Relaxed structures from a DFT study of these cases:
- tricarbonyl(1,3-cyclohexadiene)ruthenium adsorbed on a full inhibitor layer of pyridine (bound by pyridine → pyridine*; 2.5 per nm²) on bare Ru(0001)
- the reaction Ru(chd)(CO)3 → Ru(chd)(CO)2* + CO* (Ru(chd)(CO)3 = tricarbonyl(1,3-cyclohexadiene)ruthenium) at a full inhibitor layer of pyridine (bound by pyridine → pyridine*; 2.5 per nm²) on bare Ru(0001)
- the reaction Ru(chd)(CO)3 → Ru(chd)(CO)3* (between the inhibitors; Ru(chd)(CO)3 = tricarbonyl(1,3-cyclohexadiene)ruthenium) at a full inhibitor layer of pyridine (bound by pyridine → pyridine*; 2.5 per nm²) on bare Ru(0001)
- the reaction [C5H5N]* + Ru(chd)(CO)3 → [C5H5N]Ru(chd)(CO)2* + CO (Ru(chd)(CO)3 = tricarbonyl(1,3-cyclohexadiene)ruthenium) at a full inhibitor layer of pyridine (bound by pyridine → pyridine*; 2.5 per nm²) on bare Ru(0001)
- the reaction Ru(chd)(CO)3 → C9H7O3Ru* + H* (by C-H scission; Ru(chd)(CO)3 = tricarbonyl(1,3-cyclohexadiene)ruthenium) at a full inhibitor layer of pyridine (bound by pyridine → pyridine*; 2.5 per nm²) on bare Ru(0001)
- tricarbonyl(1,3-cyclohexadiene)ruthenium adsorbed on a full inhibitor layer of pyridine (bound by pyridine → pyridine*; 2.5 per nm²), less one molecule per cell, on bare Ru(0001)
- the reaction Ru(chd)(CO)3 → Ru(chd)(CO)2* + CO* (Ru(chd)(CO)3 = tricarbonyl(1,3-cyclohexadiene)ruthenium) at a full inhibitor layer of pyridine (bound by pyridine → pyridine*; 2.5 per nm²), less one molecule per cell, on bare Ru(0001)

They can include metastable forms and reference structures, such as a clean host or a free molecule. Learned potentials proposed many of the starting structures, and made any amorphous part.

A slab (C24H23N3O3Ru101), relaxed in r2SCAN+rVV10 with the first 50 atoms held:
154
Lattice="13.485 0 0 -6.7425 11.6784 0 0 0 27.5" pbc="T T F"
Ru 0 1.557 6
Ru 2.697 1.557 6
Ru 5.394 1.557 6
Ru 8.091 1.557 6
Ru 10.788 1.557 6
Ru -1.349 3.893 6
Ru 1.348 3.893 6
Ru 4.045 3.893 6
Ru 6.742 3.893 6
Ru 9.439 3.893 6
Ru -2.697 6.229 6
Ru 0 6.229 6
Ru 2.697 6.229 6
Ru 5.394 6.229 6
Ru 8.091 6.229 6
Ru -4.046 8.564 6
Ru -1.349 8.564 6
Ru 1.348 8.564 6
Ru 4.045 8.564 6
Ru 6.742 8.564 6
Ru -5.394 10.9 6
Ru -2.697 10.9 6
Ru 0 10.9 6
Ru 2.697 10.9 6
Ru 5.394 10.9 6
Ru 1.348 0.779 8.126
Ru 4.045 0.779 8.126
Ru 6.742 0.779 8.126
Ru 9.439 0.779 8.126
Ru 12.136 0.779 8.126
Ru 0 3.114 8.126
Ru 2.697 3.114 8.126
Ru 5.394 3.114 8.126
Ru 8.091 3.114 8.126
Ru 10.788 3.114 8.126
Ru -1.349 5.45 8.126
Ru 1.348 5.45 8.126
Ru 4.045 5.45 8.126
Ru 6.742 5.45 8.126
Ru 9.439 5.45 8.126
Ru -2.697 7.786 8.126
Ru 0 7.786 8.126
Ru 2.697 7.786 8.126
Ru 5.394 7.786 8.126
Ru 8.091 7.786 8.126
Ru -4.046 10.121 8.126
Ru -1.349 10.121 8.126
Ru 1.348 10.121 8.126
Ru 4.045 10.121 8.126
Ru 6.742 10.121 8.126
Ru 5.394 1.533 10.236
Ru -0.006 1.551 10.249
Ru 2.704 1.556 10.212
Ru 10.796 1.553 10.235
Ru -1.361 3.885 10.226
Ru 1.356 3.894 10.249
Ru 6.761 3.883 10.236
Ru -2.717 6.226 10.233
Ru 0.011 6.225 10.221
Ru 5.393 6.225 10.248
Ru -4.043 8.568 10.245
Ru -1.354 8.564 10.241
Ru 1.353 8.567 10.245
Ru 4.048 8.559 10.239
Ru 6.739 8.564 10.242
Ru 2.697 10.887 10.239
Ru 8.094 1.561 10.26
Ru 4.053 3.877 10.26
Ru 9.448 3.887 10.252
Ru 2.697 6.216 10.257
Ru 8.081 6.234 10.267
Ru -5.385 10.887 10.265
Ru -2.69 10.917 10.279
Ru 0.003 10.894 10.26
Ru 5.398 10.887 10.267
Ru 6.85 0.711 12.35
Ru 1.315 0.752 12.303
Ru 9.468 0.807 12.273
Ru 12.144 0.772 12.279
Ru -0.027 3.077 12.309
Ru 8.143 3.102 12.284
Ru 4.002 5.422 12.293
Ru 6.751 5.43 12.307
Ru 9.411 5.427 12.273
Ru -1.395 5.463 12.3
Ru -2.694 7.768 12.323
Ru -0.008 7.776 12.259
Ru 5.382 7.778 12.32
Ru -1.312 10.079 12.283
Ru 1.354 10.095 12.303
Ru 6.745 10.141 12.285
Ru 2.714 3.144 12.372
Ru 5.429 3.132 12.355
Ru 10.788 3.092 12.382
Ru 1.306 5.407 12.355
Ru 2.636 7.741 12.361
Ru 8.09 7.777 12.361
Ru -4.052 10.131 12.391
Ru 4.055 10.14 12.376
Ru 4.13 0.764 12.531
C 2.66 1.615 13.761
C 5.535 1.025 14.014
C 5.612 4.061 14.109
O 1.724 1.05 14.405
C -1.978 3.521 14.439
C 0.508 3.699 14.444
C -1.932 4.974 14.446
N 0.548 5.084 14.369
C -0.707 5.693 14.385
C 3.778 7.206 14.356
C 9.148 7.36 14.403
N -2.996 7.757 14.41
N 4.968 7.914 14.391
C -2.752 9.102 14.418
C 2.401 9.233 14.42
C 4.852 9.299 14.443
O 6.46 0.38 14.523
C -0.662 2.905 14.484
O 6.285 4.991 14.522
C 2.489 7.803 14.511
C 8.059 8.259 14.509
C -5.125 9.674 14.471
C 3.62 9.997 14.525
H 3.877 6.142 14.59
H -1.719 9.386 14.64
C -3.768 10.093 14.551
Ru 4.385 2.568 14.7
H 1.445 3.257 14.726
H 8.976 6.321 14.685
H -0.718 6.741 14.681
H 1.464 9.717 14.708
H -0.555 1.885 14.84
H -2.785 5.515 14.82
H 5.751 9.811 14.76
H -5.866 10.402 14.784
H 1.67 7.2 14.886
H 7.109 7.903 14.893
H 3.588 10.998 14.94
H -3.513 11.069 14.933
H 10.712 3.048 15.013
H 2.656 4.532 15.97
C 3.491 3.913 16.293
H 6.492 1.785 16.417
H 2.222 2.117 16.494
C 5.605 2.398 16.534
C 3.217 2.542 16.542
H 4.861 5.543 16.522
C 4.363 1.709 16.676
H 4.278 0.632 16.768
H 6.698 4.21 16.831
C 4.582 4.628 17.048
C 5.807 3.723 17.227
H 4.179 4.943 18.018
H 6 3.529 18.288

A slab (C24H23N3O3Ru101), relaxed in r2SCAN+rVV10 with the first 50 atoms held:
154
Lattice="13.485 0 0 -6.7425 11.6784 0 0 0 27.5" pbc="T T F"
Ru 0 1.557 6
Ru 2.697 1.557 6
Ru 5.394 1.557 6
Ru 8.091 1.557 6
Ru 10.788 1.557 6
Ru -1.349 3.893 6
Ru 1.348 3.893 6
Ru 4.045 3.893 6
Ru 6.742 3.893 6
Ru 9.439 3.893 6
Ru -2.697 6.229 6
Ru 0 6.229 6
Ru 2.697 6.229 6
Ru 5.394 6.229 6
Ru 8.091 6.229 6
Ru -4.046 8.564 6
Ru -1.349 8.564 6
Ru 1.348 8.564 6
Ru 4.045 8.564 6
Ru 6.742 8.564 6
Ru -5.394 10.9 6
Ru -2.697 10.9 6
Ru 0 10.9 6
Ru 2.697 10.9 6
Ru 5.394 10.9 6
Ru 1.348 0.779 8.126
Ru 4.045 0.779 8.126
Ru 6.742 0.779 8.126
Ru 9.439 0.779 8.126
Ru 12.136 0.779 8.126
Ru 0 3.114 8.126
Ru 2.697 3.114 8.126
Ru 5.394 3.114 8.126
Ru 8.091 3.114 8.126
Ru 10.788 3.114 8.126
Ru -1.349 5.45 8.126
Ru 1.348 5.45 8.126
Ru 4.045 5.45 8.126
Ru 6.742 5.45 8.126
Ru 9.439 5.45 8.126
Ru -2.697 7.786 8.126
Ru 0 7.786 8.126
Ru 2.697 7.786 8.126
Ru 5.394 7.786 8.126
Ru 8.091 7.786 8.126
Ru -4.046 10.121 8.126
Ru -1.349 10.121 8.126
Ru 1.348 10.121 8.126
Ru 4.045 10.121 8.126
Ru 6.742 10.121 8.126
Ru 5.407 1.541 10.201
Ru 2.7 1.569 10.222
Ru 10.798 1.561 10.239
Ru -1.36 3.885 10.232
Ru 4.037 3.897 10.243
Ru 6.769 3.895 10.217
Ru -2.717 6.228 10.238
Ru 0.008 6.217 10.225
Ru 5.396 6.229 10.244
Ru -4.039 8.564 10.246
Ru -1.35 8.57 10.236
Ru 1.353 8.573 10.247
Ru 4.041 8.561 10.238
Ru 6.742 8.567 10.241
Ru -2.687 10.895 10.246
Ru 2.695 10.892 10.248
Ru -0.008 1.547 10.252
Ru 8.086 1.55 10.258
Ru 1.359 3.891 10.259
Ru 9.451 3.891 10.251
Ru 2.694 6.225 10.256
Ru 8.085 6.236 10.263
Ru -5.395 10.886 10.26
Ru 0.003 10.904 10.285
Ru 5.39 10.887 10.268
Ru 1.331 0.76 12.302
Ru 4.085 0.786 12.319
Ru 9.463 0.813 12.284
Ru 12.126 0.762 12.283
Ru -0.018 3.067 12.309
Ru 5.43 3.137 12.274
Ru 8.125 3.08 12.282
Ru 4.005 5.436 12.285
Ru 6.755 5.426 12.303
Ru 9.414 5.432 12.275
Ru -1.392 5.46 12.303
Ru -0.012 7.749 12.258
Ru -2.676 7.779 12.345
Ru 5.398 7.776 12.307
Ru 6.74 10.153 12.285
Ru 6.715 0.806 12.428
Ru 2.745 3.14 12.389
Ru 10.791 3.085 12.386
Ru 1.31 5.416 12.357
Ru 2.623 7.766 12.375
Ru 8.098 7.776 12.357
Ru -4.06 10.124 12.371
Ru -1.349 10.113 12.35
Ru 1.352 10.125 12.372
Ru 4.038 10.126 12.38
C 2.872 1.58 13.79
C 0.022 10.923 13.76
C 5.77 3.92 14.12
C 3.951 7.082 14.331
O 1.877 1.04 14.367
C -1.916 3.465 14.446
C 0.569 3.686 14.439
N 0.571 5.071 14.364
C -0.695 5.659 14.391
C 9.127 7.328 14.399
N -3.003 7.659 14.429
N 5.093 7.853 14.378
C 4.914 9.23 14.431
C -0.589 2.872 14.488
C -1.907 4.917 14.455
O 6.414 4.896 14.482
H 4.113 6.015 14.533
C 2.64 7.605 14.537
C 8.091 8.285 14.503
C -2.675 8.983 14.467
C 2.474 9.02 14.516
C -5.02 9.686 14.47
C 3.649 9.86 14.543
C -3.645 10.035 14.534
Ru 4.701 2.354 14.599
H 1.52 3.261 14.723
H 8.903 6.298 14.679
H -0.718 6.703 14.701
H 5.797 9.784 14.73
H -0.464 1.854 14.842
H -2.773 5.441 14.827
H -1.656 9.199 14.774
H -5.729 10.444 14.785
H 1.864 6.941 14.899
H 7.129 7.974 14.891
H 1.547 9.43 14.89
H -3.333 11.004 14.894
H 10.781 2.971 15.011
O -0.018 10.846 14.966
H 3.576 10.85 14.977
H 7.046 1.487 15.9
C 6.141 2.003 16.206
H 5.012 0.109 16.315
H 2.984 3.899 16.285
C 4.984 1.188 16.388
C 3.903 3.329 16.405
H 2.814 1.413 16.525
C 3.773 1.916 16.516
H 7.129 3.847 16.663
H 5.166 5.035 16.687
C 6.319 3.235 17.064
C 5.018 4.047 17.129
H 6.633 2.918 18.065
H 4.708 4.218 18.168
